Relaxed structures: ZnSe0.6875Te0.3125/Hg0.0625Mg0.9375S on ZnSe(001)

Each layer is strained to the substrate's lattice, and an alloy is one quasirandom cell.

A superlattice of the two layers (Hg2Mg22S24Se18Te6Zn24), relaxed in r2SCAN:
96
Lattice="7.9861 0 0 0 7.9861 0 0 0 34.896" pbc="T T T"
Zn 0.075 0.001 0.719
Zn 3.918 7.972 0.714
Zn 0.016 3.993 0.83
Zn 3.994 3.987 0.839
Se 1.999 7.982 2.219
Se 2.002 3.997 2.272
Se 5.996 4 2.272
Te 5.987 7.981 2.258
Zn 2 1.974 3.66
Zn 2.014 6.013 3.678
Zn 5.985 2.082 3.776
Zn 5.987 5.907 3.802
Se 0.036 1.989 5.134
Se 3.956 1.987 5.146
Se 0.044 6.001 5.149
Se 3.96 5.999 5.186
Zn 0.092 3.99 6.526
Zn 0.006 0.008 6.596
Zn 3.978 0.024 6.634
Zn 3.898 3.971 6.562
Se 6.004 0.036 8.05
Se 1.974 0.025 8.065
Se 1.977 3.969 8.056
Te 6.004 3.977 8.07
Zn 1.987 5.977 9.438
Zn 1.914 2.012 9.537
Zn 5.989 6.102 9.543
Zn 6.08 1.908 9.644
Se 0.038 2 11.136
Te 3.962 1.986 11.135
Te 0.03 5.992 11.134
Te 3.956 5.982 11.127
Zn 0.102 0.091 12.66
Zn 0.005 3.91 12.704
Zn 4.009 3.982 12.786
Zn 3.86 7.974 12.756
Te 6 0.01 14.205
Se 1.99 3.974 14.182
Se 6.012 3.974 14.19
Se 1.96 0.018 14.257
Zn 1.997 5.964 15.631
Zn 2.022 2.023 15.673
Zn 5.968 2.083 15.74
Zn 5.996 5.894 15.713
Se 0.02 2.104 17.095
Se 0.025 5.882 17.09
Se 3.974 5.965 17.107
Se 3.975 2.021 17.154
Hg 7.981 0.001 18.68
Mg 3.975 4.007 18.74
Mg 3.988 7.972 18.686
Mg 0.013 3.994 18.791
S 2.005 3.997 20.191
S 5.978 3.998 20.161
S 2.077 7.983 20.208
S 5.903 7.983 20.203
Mg 2.003 1.996 21.602
Mg 5.979 2.003 21.59
Mg 2.001 5.991 21.609
Mg 5.981 5.984 21.598
S 3.994 2.001 23.021
S 7.981 1.996 23.002
S 3.994 5.987 23.024
S 7.981 5.991 23.01
Mg 3.992 0.002 24.429
Mg 7.984 0.003 24.428
Mg 3.991 3.993 24.428
Mg 7.984 3.992 24.427
S 1.996 0.001 25.847
S 5.987 0.001 25.845
S 2 3.993 25.838
S 5.983 3.993 25.837
Mg 2.012 2 27.258
Mg 5.972 1.999 27.254
Mg 2.011 5.987 27.257
Mg 5.973 5.988 27.252
S 7.982 2.073 28.629
S 7.983 5.913 28.63
S 3.996 1.993 28.694
S 3.996 5.993 28.692
Mg 3.998 -0.001 30.114
Hg 7.984 0 30.135
Mg 4.004 3.994 30.109
Mg 7.976 3.992 30.13
S 2.001 3.991 31.51
S 5.987 3.991 31.549
S 2.082 7.985 31.624
S 5.907 7.985 31.638
Mg 2.007 2.035 32.968
Mg 5.985 2.02 33.004
Mg 2.003 5.948 32.965
Mg 5.987 5.963 33.002
S 0.021 2.027 34.386
S 3.977 2.026 34.403
S 3.976 5.944 34.396
S 0.021 5.959 34.385
